Relaxed structures from a DFT study of these cases:
- an O vacancy with added H near the interface of amorphous Al2O3 on amorphous InGaZnO4
- an O vacancy near the interface of amorphous Al2O3 on amorphous InGaZnO4

They can include metastable forms and reference structures, such as a clean host or a free molecule. Learned potentials proposed many of the starting structures, and made any amorphous part.

A periodic cell (Al52Ga20HIn20O157Zn20, charge +1), relaxed in r2SCAN:
270
Lattice="11 0 0 0 11 0 0 0 25.6374" pbc="T T T"
O 7.583 9.481 0.218
O 0.29 9.916 0.24
Ga 8.303 3.76 0.317
In 2.579 3.947 0.494
O 5.702 7.18 0.636
Zn 6.969 0.256 0.692
Zn 3.564 0.536 0.683
In 9.42 9.089 1.048
Ga 5.696 5.298 1.076
O 8.968 5.338 1.096
In 3.581 7.511 1.076
O 1.399 7.719 1.133
O 5.862 3.232 1.174
In 10.954 6.145 1.175
O 3.842 5.383 1.317
O 3.098 2.201 1.642
O 9.094 2.668 1.606
Zn 10.995 2.896 1.643
O 3.345 9.809 1.595
O 0.416 0.973 1.742
Zn 1.468 9.639 1.848
O 0.936 4.475 2.182
O 5.822 0.283 2.351
O 8.786 10.613 2.441
O 9.642 7.55 2.535
Ga 5.789 2.118 2.571
O 6.389 5.56 2.863
Zn 8.442 5.824 2.954
Ga 10.36 0.307 3.075
O 4.29 7.697 3.09
Ga 2.838 2.022 3.435
Zn 8.842 2.888 3.501
O 0.39 9.733 3.497
In 4.263 9.878 3.493
O 1.034 6.716 3.714
O 7.156 2.089 3.817
O 4.589 2.683 3.891
Zn 4.979 4.694 3.966
Ga 1.334 4.875 3.975
Ga 10.723 7.989 3.979
In 7.361 10.917 4.112
O 2.899 0.361 4.165
O 9.35 4.555 4.259
Zn 2.856 7.123 4.261
In 6.017 7.319 4.298
O 1.63 3.009 4.357
O 10.099 1.472 4.475
O 6.01 9.387 4.476
O 3.201 5.196 4.569
O 7.921 6.9 4.984
Zn 1.585 10.198 5.041
O 2.938 8.834 5.128
O 8.754 10.049 5.447
Ga 5.716 2.424 5.497
O 6.166 4.233 5.522
Zn 0.115 2.952 5.642
O 10.645 8.131 5.784
O 6.595 0.896 5.939
O 0.846 4.901 5.908
In 8.25 4.995 5.95
O 5.066 6.83 6.148
In 9.745 0.543 6.446
In 2.794 4.044 6.38
O 4.147 2.329 6.589
In 8.642 8.236 6.572
Zn 0.271 6.528 6.733
O 0.791 10.744 6.733
In 3.853 8.289 6.929
O 9.722 2.623 7.022
Zn 2.749 0.925 7.079
O 1.496 2.501 7.15
O 4.132 10.397 7.306
Zn 5.63 5.394 7.396
O 9.379 6.31 7.376
O 1.723 7.675 7.617
In 6.332 10.813 7.654
O 7.404 4.441 7.791
O 7.035 8.808 7.806
Ga 0.789 9.281 7.885
O 3.987 4.505 8.038
O 8.42 0.417 8.111
In 8.066 2.558 8.48
O 6.061 1.87 8.646
Ga 4.393 2.707 8.559
In 0.244 3.05 8.747
O 10.1 9.066 8.654
Zn 8.508 5.545 9.006
O 4.173 8.322 9.034
O 3.303 1.164 9.118
Ga 3.856 10.222 9.218
O 5.927 6.088 9.329
O 1.93 9.774 9.336
O 9.438 3.845 9.592
Zn 2.265 7.621 9.584
O 10.894 1.2 9.678
In 6.275 8.14 9.65
O 5.686 10.368 9.812
In 9.332 10.906 9.938
O 1.668 3.917 9.971
Zn 1.615 0.52 10.101
Ga 9.974 7.913 10.163
O 8.317 7.055 10.255
O 4.498 3.393 10.391
Ga 4.682 5.249 10.378
O 0.497 6.967 10.394
Zn 6.122 1.253 10.542
O 8.076 1.522 10.56
O 3.217 6.411 10.767
Ga 2.81 3.004 11.172
O 9.722 9.392 11.321
In 9.288 2.888 11.563
In 1.231 5.374 11.575
O 2.127 1.392 11.708
O 3.406 9.354 11.812
Zn 7.494 6.237 11.954
Ga 4.227 7.445 12.018
O 5.897 8.406 11.956
O 5.42 5.83 12.104
O 5.298 1.182 12.233
O 0.002 3.704 12.229
Zn 5.03 10.312 12.346
O 8.088 4.454 12.384
O 2.81 4.257 12.5
O 10.025 1.199 12.854
Ga 0.888 1.265 13.051
Ga 9.778 8.941 13.113
O 8.314 7.703 13.24
Ga 2.291 9.136 13.29
Zn 4.428 4.576 13.45
O 0.534 8.297 13.418
Ga 5.652 2.486 13.47
O 3.21 7.382 13.512
O 0.62 5.623 13.643
Ga 6.697 8.409 13.744
O 1.496 10.748 13.907
Al 0.173 3.981 14.005
O 6.24 10.15 14.042
O 7.442 2.363 14.097
Al 7.996 4.056 14.075
O 1.107 2.527 14.324
Al 0.664 6.999 14.638
O 9.471 9.968 14.595
In 9.191 1.124 14.8
O 9.569 3.753 14.811
O 7.44 5.502 14.98
O 3.13 9.259 15.101
O 5.755 7.598 15.22
O 4.144 5.672 15.285
Al 3.639 7.513 15.301
H 4.074 1.045 15.405
O 5.017 1.361 15.431
O 10.207 7.24 15.589
Al 1.925 10.424 15.641
Al 6.164 10.909 15.609
Al 5.826 5.759 15.819
O 1.985 6.789 15.754
O 3.086 3.421 15.87
Al 8.633 6.499 16.021
Al 9.841 8.981 16.035
Al 1.44 2.501 16.086
O 0.704 4.26 16.116
Al 2.448 5.067 16.084
O 7.748 0.358 16.207
O 2.378 0.991 16.257
O 8.194 8.259 16.332
O 0.47 9.669 16.386
O 10.583 1.856 16.452
Al 4.568 2.862 16.548
Al 9.908 3.576 16.663
O 5.809 4.101 16.679
O 5.53 9.758 16.778
Al 6.532 8.243 16.93
O 8.959 5.127 17.117
O 8.118 2.788 17.23
O 6.704 6.391 17.324
O 3.989 7.649 17.282
Al 7.34 4.31 17.578
O 2.741 10.161 17.708
Al 7.884 1.147 17.794
O 2.566 5.204 17.859
Al 4.202 9.3 17.851
O 4.302 1.993 18.014
O 1.564 2.551 18.048
Al 0.996 9.57 18.103
Al 2.649 1.032 18.19
Al 2.766 6.869 18.346
O 10.342 3.502 18.494
Al 10.893 1.775 18.643
Al 1.187 4.295 18.636
O 1.399 7.932 18.557
O 10.212 9.084 18.584
O 6.474 0.524 18.658
O 9.331 0.787 18.735
O 6.765 8.494 18.702
O 0.889 0.207 18.826
O 0.14 5.731 18.878
Al 7.23 6.775 19.134
Al 9.484 5.029 19.228
O 7.494 4.726 19.291
O 8.966 6.813 19.303
Al 10.718 7.421 19.273
Al 5.129 1.494 19.531
O 4.568 9.324 19.631
Al 9.486 10.289 19.668
Al 6.388 9.953 19.808
O 3.351 0.849 19.915
O 3.484 6.73 19.957
O 1.897 4.233 20.341
O 5.972 6.368 20.322
O 0.46 1.917 20.442
O 6.024 2.786 20.471
O 8 10.172 20.518
Al 0.984 0.2 20.728
Al 6.173 4.608 20.787
Al 4.871 7.742 20.752
O 2.051 9.74 20.836
O 5.584 0.33 20.905
O 9.788 4.697 20.951
O 0.116 7.459 21.003
Al 3.755 10.413 20.981
Al 2.969 5.462 21.065
O 10.448 10.384 21.094
Al 1.31 2.995 21.483
O 6.23 8.753 21.451
O 4.399 4.556 21.625
Al 6.625 1.642 21.844
Al 0.076 5.776 21.829
Al 1.663 8.17 21.776
O 3.636 8.29 21.995
Al 7.603 9.608 22.15
O 1.853 6.285 22.158
O 8.286 2.336 22.264
O 7.204 4.856 22.295
Al 8.885 4.193 22.403
O 1.018 0.473 22.535
O 2.708 2.456 22.498
O 0.463 3.986 22.644
O 3.875 10.928 22.776
Al 4.16 3.365 22.92
Al 10.619 10.246 22.883
O 7 0.093 23.02
O 9.075 9.075 22.997
O 5.625 2.39 23.135
O 9.797 5.937 23.095
Al 2.484 0.86 23.317
O 0.776 8.858 23.276
O 5.035 6.448 23.545
Al 4.156 7.919 23.628
Al 6.585 5.762 23.701
Al 9.289 7.459 23.771
Al 5.36 10.834 23.758
Al 8.729 1.731 23.889
O 10.019 0.535 24.195
O 9.33 3.547 24.211
O 7.587 7.165 24.191
O 5.373 9.123 24.248
Al 0.115 3.946 24.34
O 4.071 3.48 24.685
O 2.839 8.044 24.76
O 2.16 0.539 24.975
Al 5.726 2.649 25.026
Al 1.056 8.394 25.016
O 6.697 4.608 25.087
O 5.212 0.815 25.242
O 7.518 1.957 25.187
O 1.004 5.163 25.219
O 10.278 7.664 25.233
Al 6.57 8.224 25.202
O 0.604 2.585 25.348
Al 0.458 0.75 25.512

A periodic cell (Al52Ga20HIn20O157Zn20, charge +3), relaxed in HSE06:
270
Lattice="11 0 0 0 11 0 0 0 25.6374" pbc="T T T"
O 7.569 9.482 0.231
O 0.251 9.92 0.234
Ga 8.298 3.769 0.312
In 2.587 3.963 0.504
O 5.664 7.2 0.601
Zn 6.936 0.252 0.686
Zn 3.552 0.553 0.682
In 9.396 9.085 1.05
Ga 5.684 5.324 1.064
O 8.984 5.34 1.077
In 10.955 6.144 1.143
In 3.57 7.53 1.072
O 1.391 7.723 1.129
O 5.861 3.252 1.174
O 3.834 5.404 1.324
O 9.091 2.692 1.612
Zn 10.996 2.909 1.617
O 3.313 9.853 1.646
O 0.402 0.977 1.728
O 3.081 2.214 1.658
Zn 1.437 9.655 1.821
O 0.93 4.497 2.176
O 5.807 0.311 2.36
O 9.627 7.558 2.528
O 8.762 10.606 2.456
Ga 5.772 2.139 2.561
O 6.378 5.61 2.853
Zn 8.438 5.825 2.913
Ga 10.33 0.328 3.044
O 4.291 7.726 3.078
Ga 2.838 2.045 3.45
Zn 8.825 2.899 3.501
O 0.357 9.747 3.475
In 4.239 9.911 3.513
O 1.012 6.723 3.728
O 7.128 2.118 3.819
O 4.584 2.724 3.883
Zn 4.963 4.73 3.944
Ga 1.331 4.888 3.97
Ga 10.705 7.999 3.961
In 7.337 10.939 4.095
Zn 2.837 7.139 4.198
O 2.928 0.424 4.286
O 1.616 3.033 4.346
O 9.31 4.577 4.258
In 6.017 7.361 4.272
O 10.083 1.474 4.461
O 5.986 9.42 4.472
O 3.193 5.22 4.601
O 7.89 6.943 5.011
Zn 1.549 10.2 4.984
O 2.904 8.841 5.097
Ga 5.736 2.473 5.456
O 6.156 4.284 5.519
O 8.672 10.072 5.492
Zn 0.122 2.968 5.636
O 10.618 8.165 5.769
O 6.597 0.95 5.928
O 0.845 4.919 5.911
In 8.24 5.045 5.932
O 5.089 6.856 6.136
In 9.736 0.548 6.408
In 2.787 4.104 6.404
O 4.167 2.424 6.585
In 8.624 8.249 6.564
Zn 0.241 6.547 6.699
O 0.781 10.769 6.688
Zn 2.777 0.964 6.9
In 3.818 8.266 6.862
O 9.754 2.595 7.027
O 1.527 2.551 7.145
O 4.211 10.382 7.19
Zn 5.662 5.381 7.327
O 9.354 6.338 7.374
O 1.706 7.678 7.591
In 6.369 10.813 7.582
O 7.425 4.425 7.767
Ga 0.786 9.291 7.806
O 7.084 8.857 7.894
O 8.422 0.434 8.095
O 4.017 4.532 8.124
In 8.067 2.547 8.449
Ga 4.369 2.642 8.539
O 6.054 1.834 8.641
O 10.126 9.094 8.632
In 0.235 3.024 8.72
O 3.264 1.124 8.986
Zn 8.53 5.51 9.008
O 4.146 8.313 8.953
Ga 3.813 10.231 9.025
O 5.94 6.074 9.341
O 1.932 9.786 9.256
O 9.431 3.782 9.589
Zn 2.24 7.652 9.577
In 6.207 8.095 9.606
O 10.881 1.216 9.709
O 5.533 10.325 9.89
In 9.347 10.891 9.893
Zn 1.615 0.529 10.048
O 1.606 3.925 9.988
Ga 4.511 5.179 10.065
Ga 10.031 7.954 10.118
O 8.449 7.009 10.292
O 4.41 3.326 10.378
O 0.516 6.976 10.429
Zn 6.111 1.281 10.525
O 8.053 1.445 10.566
O 3.221 6.38 10.7
Ga 2.748 3.027 11.201
O 9.792 9.411 11.299
In 9.316 2.751 11.546
In 1.032 5.319 11.573
O 2.153 1.37 11.676
O 3.166 9.137 11.803
Zn 4.759 10.199 11.822
Ga 4.127 7.424 11.961
O 5.773 8.372 12.021
O 5.145 5.555 12.089
Zn 8.301 6.296 12.134
O 5.173 1.018 12.167
O 10.954 3.641 12.263
O 8.166 4.435 12.3
H 6.031 5.304 12.377
O 2.58 4.232 12.564
O 10.104 1.086 12.822
Ga 0.949 1.216 13.051
Ga 9.828 9.065 13.108
O 8.325 7.878 13.243
Ga 2.199 9.048 13.379
O 3.28 7.186 13.546
O 0.48 8.252 13.55
Zn 3.826 5.152 13.564
Ga 6.074 1.185 13.684
O 0.273 5.649 13.653
Ga 6.648 8.512 13.749
O 7.6 2.143 13.758
O 1.552 10.723 13.934
Al 7.923 3.888 13.957
Al 0.105 3.941 14.051
O 6.391 10.327 14.212
O 1.038 2.469 14.344
O 6.863 5.072 14.544
O 9.52 10.016 14.61
In 9.341 1.133 14.823
O 9.472 3.568 14.798
Al 0.495 6.93 14.775
O 3.078 9.153 15.09
O 5.827 7.624 15.215
O 5.381 1.447 15.42
O 4.129 5.681 15.428
Al 3.59 7.466 15.385
O 1.94 6.686 15.711
Al 1.997 10.435 15.69
O 3.101 3.403 15.837
Al 5.856 5.676 15.785
O 10.247 7.331 15.946
Al 6.256 10.962 15.919
O 0.669 4.235 16.044
Al 1.444 2.482 16.094
Al 9.864 9.115 16.088
Al 2.421 5.009 16.163
O 7.926 0.333 16.29
O 2.337 0.996 16.33
O 0.496 9.752 16.429
O 10.604 1.841 16.519
Al 4.605 2.737 16.457
O 8.246 8.467 16.56
Al 9.877 3.523 16.66
O 5.754 4.092 16.79
O 5.508 9.713 16.834
Al 6.532 8.234 16.904
O 8.922 5.032 17.007
Al 8.868 6.791 16.953
O 6.845 6.394 17.218
O 8.131 2.749 17.28
O 3.974 7.614 17.299
Al 7.325 4.248 17.564
O 2.77 10.133 17.689
Al 7.964 1.126 17.863
O 2.521 5.187 17.909
Al 4.204 9.252 17.912
O 4.33 1.918 17.965
O 1.581 2.586 18.072
Al 1.043 9.591 18.127
Al 2.672 1.038 18.185
Al 2.792 6.833 18.395
O 10.349 3.499 18.505
O 6.501 0.478 18.618
Al 10.934 1.769 18.644
O 1.448 7.926 18.556
Al 1.181 4.271 18.714
O 6.639 8.387 18.724
O 10.291 9.094 18.651
O 9.382 0.792 18.818
O 8.958 6.834 18.835
O 0.941 0.222 18.851
O 0.119 5.724 18.89
Al 7.147 6.698 19.118
Al 9.481 4.971 19.203
O 7.521 4.783 19.258
Al 10.818 7.436 19.254
Al 5.148 1.474 19.502
O 4.544 9.316 19.677
Al 9.517 10.279 19.707
Al 6.376 9.906 19.824
O 3.383 0.851 19.912
O 3.499 6.706 19.997
O 0.471 1.933 20.45
O 1.873 4.25 20.401
O 5.963 6.332 20.364
O 6.03 2.795 20.451
O 8.01 10.065 20.483
Al 0.975 0.217 20.751
Al 4.868 7.732 20.804
O 2.03 9.748 20.843
O 5.631 0.334 20.882
Al 6.12 4.587 20.859
O 9.707 4.809 20.937
O 0.068 7.466 20.992
Al 3.737 10.418 20.984
Al 2.951 5.469 21.122
O 10.439 10.415 21.137
Al 1.289 2.994 21.523
O 6.22 8.75 21.471
O 4.374 4.541 21.664
Al 6.629 1.655 21.835
Al 0.041 5.799 21.837
Al 1.64 8.191 21.796
O 3.606 8.304 22.008
O 1.808 6.312 22.165
Al 7.602 9.61 22.152
O 8.281 2.364 22.261
O 7.183 4.855 22.323
Al 8.878 4.223 22.424
O 1.015 0.488 22.55
O 2.671 2.479 22.553
O 0.368 3.991 22.62
O 3.877 10.959 22.758
Al 10.606 10.264 22.912
O 7.014 0.11 23.004
Al 4.146 3.347 22.95
O 9.065 9.084 23.01
O 5.609 2.373 23.131
O 9.772 5.954 23.105
Al 2.477 0.86 23.333
O 0.757 8.867 23.282
O 5.031 6.493 23.503
Al 4.148 7.959 23.639
Al 6.566 5.787 23.715
Al 5.366 10.874 23.738
Al 9.273 7.474 23.786
Al 8.714 1.747 23.884
O 10.002 0.552 24.193
O 9.314 3.56 24.222
O 7.572 7.185 24.195
O 5.368 9.164 24.238
Al 0.1 3.939 24.338
O 4.078 3.487 24.704
O 2.833 8.076 24.773
O 2.147 0.522 24.982
Al 5.728 2.658 25.035
Al 1.041 8.407 25.02
O 6.684 4.638 25.1
O 5.206 0.827 25.241
O 7.507 1.975 25.184
O 1.012 5.141 25.21
O 10.271 7.668 25.238
Al 6.551 8.248 25.19
O 0.594 2.579 25.332
Al 0.441 0.754 25.503

A periodic cell (Al52Ga20HIn20O157Zn20, charge +2, net moment 1 μB), relaxed in HSE06:
270
Lattice="11 0 0 0 11 0 0 0 25.6374" pbc="T T T"
O 7.575 9.473 0.217
O 0.253 9.909 0.223
Ga 8.293 3.76 0.302
In 2.584 3.955 0.49
O 5.668 7.196 0.594
Zn 6.922 0.238 0.666
Zn 3.536 0.549 0.659
In 9.402 9.078 1.042
Ga 5.68 5.32 1.053
O 8.972 5.334 1.067
In 10.949 6.136 1.142
In 3.564 7.525 1.059
O 1.387 7.715 1.11
O 5.853 3.238 1.165
O 3.83 5.401 1.291
O 3.067 2.21 1.637
O 9.078 2.687 1.608
Zn 10.988 2.892 1.614
O 3.322 9.83 1.596
O 0.388 0.96 1.722
Zn 1.445 9.649 1.818
O 0.915 4.481 2.181
O 5.813 0.296 2.339
O 9.648 7.542 2.511
O 8.783 10.58 2.469
Ga 5.789 2.122 2.556
O 6.367 5.595 2.84
Zn 8.429 5.816 2.912
Ga 10.35 0.302 3.068
O 4.276 7.722 3.069
Ga 2.841 2.025 3.433
Zn 8.832 2.877 3.504
O 0.391 9.735 3.487
In 4.244 9.898 3.475
O 1.043 6.72 3.718
O 7.138 2.082 3.82
O 4.592 2.687 3.875
Zn 4.978 4.695 3.945
Ga 10.729 7.987 3.945
Ga 1.346 4.881 3.964
In 7.348 10.922 4.107
O 2.9 0.372 4.187
Zn 2.858 7.134 4.25
O 9.295 4.563 4.253
In 5.99 7.349 4.274
O 1.645 3.022 4.358
O 5.988 9.411 4.447
O 10.103 1.465 4.476
O 3.206 5.204 4.572
O 7.876 6.926 4.969
Zn 1.573 10.187 5.037
O 2.938 8.837 5.136
Ga 5.731 2.436 5.475
O 6.157 4.25 5.511
O 8.711 10.073 5.474
Zn 0.133 2.952 5.642
O 10.609 8.136 5.744
O 0.854 4.908 5.903
In 8.212 5.037 5.918
O 6.623 0.929 5.961
O 5.077 6.867 6.146
In 9.741 0.535 6.443
In 2.8 4.054 6.367
In 8.613 8.237 6.516
O 4.173 2.355 6.584
Zn 0.257 6.551 6.693
O 0.778 10.739 6.74
In 3.86 8.313 6.916
Zn 2.793 0.952 7.044
O 9.769 2.585 7.051
O 1.522 2.515 7.159
O 9.356 6.342 7.342
O 4.172 10.412 7.288
Zn 5.625 5.398 7.374
O 1.708 7.703 7.628
In 6.37 10.842 7.659
O 7.426 4.441 7.764
O 7.074 8.851 7.819
Ga 0.811 9.316 7.928
O 3.989 4.511 8.027
O 8.448 0.441 8.148
In 8.084 2.569 8.463
Ga 4.411 2.725 8.551
O 6.085 1.902 8.678
In 0.25 3.02 8.735
O 10.152 9.117 8.747
Zn 8.535 5.555 8.971
O 4.185 8.341 9.017
O 3.321 1.189 9.1
Ga 3.877 10.251 9.171
O 5.954 6.105 9.326
O 1.977 9.808 9.351
O 9.446 3.83 9.588
Zn 2.274 7.579 9.56
In 6.279 8.154 9.609
O 10.9 1.24 9.798
O 5.675 10.387 9.823
O 1.617 3.93 9.993
In 9.364 10.9 9.963
Zn 1.648 0.552 10.107
O 8.349 7.059 10.248
Ga 9.993 7.938 10.216
O 4.477 3.426 10.396
Ga 4.721 5.268 10.379
O 0.505 6.966 10.438
Zn 6.15 1.261 10.558
O 8.101 1.493 10.621
O 3.262 6.427 10.768
Ga 2.801 3.044 11.159
O 9.74 9.397 11.396
In 9.331 2.861 11.542
In 1.128 5.34 11.586
O 2.164 1.421 11.725
Zn 7.507 6.252 11.909
O 5.909 8.409 11.936
O 3.382 9.324 11.909
Ga 4.223 7.536 11.96
O 5.457 5.811 12.105
O 5.263 1.194 12.235
O 0.014 3.63 12.286
O 8.166 4.471 12.362
Zn 5.024 10.307 12.372
O 2.727 4.258 12.524
O 10.041 1.17 12.968
Ga 0.931 1.277 13.062
O 8.306 7.704 13.248
Ga 9.787 8.9 13.181
Zn 4.089 5.154 13.435
Ga 2.25 9.114 13.35
O 3.345 7.237 13.528
O 0.553 8.248 13.477
Ga 5.32 2.314 13.638
O 0.506 5.613 13.652
Ga 6.689 8.398 13.753
O 1.507 10.754 13.944
O 6.23 10.14 14.032
Al 0.176 3.951 14.066
Al 8.087 4.234 14.054
O 7.162 2.711 14.213
O 1.095 2.493 14.381
Al 0.627 6.949 14.702
O 9.541 9.843 14.729
O 9.551 3.698 14.838
In 9.532 0.91 14.957
O 7.468 5.575 15
H 7.144 2.44 15.146
O 3.124 9.203 15.071
O 5.763 7.591 15.243
Al 3.665 7.497 15.342
O 5.189 1.471 15.359
O 4.173 5.659 15.37
Al 6.129 10.955 15.581
O 2.007 6.74 15.731
O 10.223 7.191 15.722
Al 2.005 10.435 15.678
O 3.092 3.42 15.89
Al 5.855 5.745 15.868
O 7.765 0.443 16.108
Al 1.468 2.511 16.134
O 0.697 4.252 16.11
Al 8.612 6.512 16.135
Al 2.452 5.046 16.152
Al 9.907 8.914 16.245
O 2.313 0.993 16.349
O 8.205 8.261 16.399
O 0.549 9.653 16.395
O 10.609 1.851 16.52
Al 4.572 2.75 16.499
Al 9.892 3.564 16.694
O 5.814 4.066 16.665
O 5.548 9.772 16.758
Al 6.534 8.254 16.928
O 8.935 5.089 17.148
O 8.104 2.768 17.216
O 6.725 6.381 17.337
O 3.99 7.654 17.296
Al 7.317 4.273 17.61
O 2.783 10.143 17.7
Al 7.88 1.123 17.767
O 2.546 5.215 17.904
Al 4.249 9.303 17.868
O 4.311 1.956 18.006
O 1.567 2.577 18.089
Al 1.062 9.57 18.103
Al 2.657 1.035 18.198
Al 2.777 6.877 18.382
O 10.322 3.486 18.51
O 10.186 9.063 18.45
O 6.485 0.504 18.638
O 1.393 7.923 18.568
O 9.337 0.753 18.685
Al 10.901 1.767 18.652
Al 1.175 4.293 18.682
O 6.719 8.478 18.701
O 0.897 0.194 18.823
O 0.114 5.717 18.861
Al 7.213 6.77 19.147
Al 9.461 5.023 19.23
O 7.48 4.719 19.306
O 8.953 6.816 19.274
Al 10.713 7.402 19.251
Al 5.131 1.477 19.527
O 4.567 9.322 19.643
Al 9.491 10.259 19.619
Al 6.385 9.943 19.82
O 3.356 0.834 19.917
O 3.486 6.729 19.986
O 5.965 6.361 20.335
O 0.453 1.904 20.441
O 1.871 4.247 20.374
O 6.01 2.785 20.463
O 8.015 10.137 20.484
Al 0.98 0.187 20.716
Al 6.154 4.601 20.806
Al 4.876 7.739 20.778
O 2.039 9.726 20.812
O 5.605 0.329 20.894
O 9.772 4.707 20.947
O 0.106 7.453 20.976
O 10.453 10.344 21.046
Al 3.74 10.39 20.982
Al 2.959 5.465 21.094
O 6.236 8.761 21.442
Al 1.287 2.988 21.492
O 4.381 4.542 21.637
Al 6.624 1.653 21.832
Al 0.062 5.776 21.823
Al 1.646 8.169 21.767
O 3.629 8.325 21.988
Al 7.608 9.617 22.133
O 1.834 6.302 22.161
O 8.274 2.35 22.251
O 7.188 4.854 22.301
Al 8.875 4.207 22.406
O 1 0.454 22.512
O 2.679 2.449 22.506
O 0.437 3.987 22.638
O 3.864 10.941 22.756
Al 4.143 3.339 22.918
Al 10.603 10.235 22.856
O 7.011 0.104 23.001
O 9.071 9.075 22.977
O 5.604 2.364 23.126
O 9.781 5.943 23.079
Al 2.459 0.845 23.303
O 0.759 8.853 23.258
O 5.035 6.492 23.493
Al 4.149 7.955 23.623
Al 6.567 5.778 23.694
Al 5.359 10.867 23.726
Al 9.278 7.463 23.76
Al 8.71 1.732 23.871
O 9.999 0.533 24.159
O 9.314 3.551 24.201
O 7.577 7.176 24.176
O 5.372 9.157 24.227
Al 0.1 3.927 24.333
O 4.064 3.477 24.677
O 2.83 8.066 24.751
O 2.13 0.523 24.955
Al 5.718 2.652 25.022
Al 1.038 8.399 25.001
O 6.676 4.628 25.084
O 5.199 0.82 25.228
O 7.505 1.968 25.172
O 1.003 5.128 25.217
O 10.268 7.662 25.217
Al 6.555 8.238 25.175
O 0.571 2.563 25.329
Al 0.427 0.739 25.49
